Relaxed structures: P63/mmc VP(10-10) on Im-3m Na(110)

4 cells of VP(10-10) on 6 of Na(110), with [0001] along [1-10]; the film is strained by +0.0% and −4.5% in the plane and +2.8% along its normal. The learned potential PET-MAD placed the film on the substrate, for up to three pairs of terminations. DFT then relaxed up to 6 Å on each side of the interface, with the rest of the substrate held and the rest of the film rigid, and the same atoms of each slab alone.

The interface (24 Na, 40 P and 40 V atoms), relaxed in r2SCAN+rVV10:
104
Lattice="-4.8305 3.4157 0 -7.2458 -10.2471 0 0 0 38.4" pbc="T T F"
Na -10.867 -5.125 7.15
Na -7.244 -5.125 7.15
Na -8.452 -1.709 7.15
Na -4.829 -1.709 7.15
Na -6.037 1.706 7.15
Na -2.414 1.706 7.15
Na -8.452 -6.837 10.105
Na -9.66 -3.421 10.105
Na -6.037 -3.421 10.105
Na -7.245 -0.005 10.105
Na -3.622 -0.005 10.105
Na -4.83 3.41 10.105
Na -7.248 -5.041 12.797
Na -4.9 -1.725 12.798
Na -2.456 1.729 13.175
Na -6.048 -8.46 13.312
Na -3.677 -5.093 13.327
Na -1.305 -1.756 13.253
Na -8.152 -6.263 15.735
Na -6.089 -3.304 15.734
Na -4.01 -0.416 15.746
Na -0.244 -0.266 16.575
Na -4.705 -6.455 16.797
Na -2.651 -3.554 16.796
P -7.042 -4.593 18.075
P -5.15 -1.919 18.062
P -8.849 -7.141 18.206
P -3.317 0.683 18.169
V -4.939 -4.075 19.186
V -7.255 -2.438 19.186
V -3.075 -1.45 19.231
V -5.401 0.196 19.234
V -8.528 -9.191 19.328
V -10.88 -7.526 19.34
V -6.766 -6.671 19.267
V -9.096 -5.027 19.27
P -4.587 -6.244 20.007
P -2.759 -3.659 19.976
P -6.392 -8.794 20.099
P -0.952 -1.101 20.085
P -7.899 -5.805 21.046
P -6.087 -3.242 20.988
P -4.276 -0.681 21.021
P -9.709 -8.367 21.09
V -5.767 -5.376 21.923
V -8.206 -3.652 21.923
V -3.966 -2.83 21.91
V -6.405 -1.105 21.91
V -7.579 -7.94 21.971
V -10.02 -6.215 21.969
V -2.159 -0.274 21.961
V -4.598 1.451 21.959
P -7.298 -10.077 22.906
P -5.471 -7.495 22.898
P -3.669 -4.947 22.885
P -1.873 -2.406 22.893
P -8.805 -7.085 23.798
P -6.994 -4.523 23.798
P -5.182 -1.962 23.798
P -3.371 0.6 23.798
V -8.503 -9.22 24.744
V -10.918 -7.511 24.745
V -6.691 -6.658 24.744
V -9.107 -4.95 24.745
V -4.88 -4.096 24.744
V -7.295 -2.388 24.745
V -3.068 -1.535 24.744
V -5.484 0.174 24.745
P -6.39 -8.793 25.692
P -4.578 -6.231 25.692
P -2.767 -3.669 25.692
P -0.956 -1.108 25.692
P -9.71 -8.366 26.578
P -7.899 -5.804 26.578
P -6.087 -3.242 26.578
P -4.276 -0.68 26.578
V -7.609 -7.93 27.522
V -10 -6.24 27.524
V -5.798 -5.368 27.522
V -8.188 -3.679 27.524
V -3.987 -2.806 27.522
V -6.377 -1.117 27.524
V -2.175 -0.245 27.522
V -4.566 1.445 27.524
P -7.293 -10.074 28.403
P -5.482 -7.512 28.403
P -3.67 -4.951 28.403
P -1.859 -2.389 28.403
P -8.804 -7.086 29.432
P -6.993 -4.524 29.432
P -5.181 -1.962 29.432
P -3.37 0.6 29.432
V -8.44 -9.267 30.202
V -10.98 -7.469 30.202
V -6.628 -6.705 30.202
V -9.169 -4.907 30.202
V -4.817 -4.143 30.202
V -7.358 -2.345 30.202
V -3.005 -1.582 30.202
V -5.546 0.217 30.202
P -6.387 -8.792 31.319
P -4.576 -6.23 31.319
P -2.764 -3.668 31.319
P -0.953 -1.107 31.319

The strained slab of P63/mmc VP(10-10) alone (40 P and 40 V atoms), relaxed in r2SCAN+rVV10:
80
Lattice="-4.8305 3.4157 0 -7.2458 -10.2471 0 0 0 26.88" pbc="T T F"
P -8.813 -7.085 6.861
P -7.002 -4.523 6.861
P -5.191 -1.961 6.861
P -3.379 0.6 6.861
V -8.556 -9.188 7.929
V -10.883 -7.543 7.929
V -6.744 -6.627 7.929
V -9.071 -4.981 7.929
V -4.933 -4.065 7.929
V -7.26 -2.42 7.929
V -3.122 -1.503 7.929
V -5.448 0.142 7.929
P -6.398 -8.793 8.751
P -4.587 -6.231 8.751
P -2.775 -3.669 8.751
P -0.964 -1.107 8.751
P -9.719 -8.366 9.716
P -7.908 -5.804 9.716
P -6.096 -3.242 9.716
P -4.285 -0.68 9.716
V -7.595 -7.946 10.64
V -10.031 -6.224 10.641
V -5.784 -5.384 10.64
V -8.22 -3.662 10.641
V -3.972 -2.823 10.64
V -6.409 -1.1 10.641
V -2.161 -0.261 10.641
V -4.597 1.462 10.64
P -7.304 -10.074 11.59
P -5.492 -7.512 11.59
P -3.681 -4.95 11.59
P -1.87 -2.388 11.59
P -8.814 -7.085 12.494
P -7.002 -4.523 12.494
P -5.191 -1.961 12.494
P -3.379 0.6 12.494
V -8.511 -9.22 13.441
V -10.927 -7.511 13.441
V -6.7 -6.658 13.441
V -9.115 -4.949 13.441
V -4.888 -4.096 13.441
V -7.304 -2.388 13.441
V -3.077 -1.534 13.441
V -5.492 0.174 13.441
P -6.399 -8.793 14.388
P -4.587 -6.231 14.388
P -2.776 -3.669 14.388
P -0.964 -1.107 14.388
P -9.719 -8.365 15.274
P -7.907 -5.804 15.274
P -6.096 -3.242 15.274
P -4.284 -0.68 15.274
V -7.618 -7.93 16.219
V -10.009 -6.24 16.221
V -5.807 -5.368 16.219
V -8.197 -3.679 16.221
V -3.995 -2.806 16.219
V -6.386 -1.117 16.221
V -2.184 -0.244 16.219
V -4.574 1.445 16.221
P -7.302 -10.074 17.1
P -5.491 -7.512 17.1
P -3.679 -4.95 17.1
P -1.868 -2.389 17.1
P -8.813 -7.086 18.128
P -7.001 -4.524 18.128
P -5.19 -1.962 18.128
P -3.378 0.6 18.128
V -8.448 -9.267 18.898
V -10.989 -7.468 18.899
V -6.637 -6.705 18.898
V -9.178 -4.907 18.899
V -4.825 -4.143 18.898
V -7.366 -2.345 18.899
V -3.014 -1.581 18.898
V -5.555 0.217 18.899
P -6.396 -8.792 20.016
P -4.585 -6.23 20.016
P -2.773 -3.668 20.016
P -0.962 -1.106 20.016
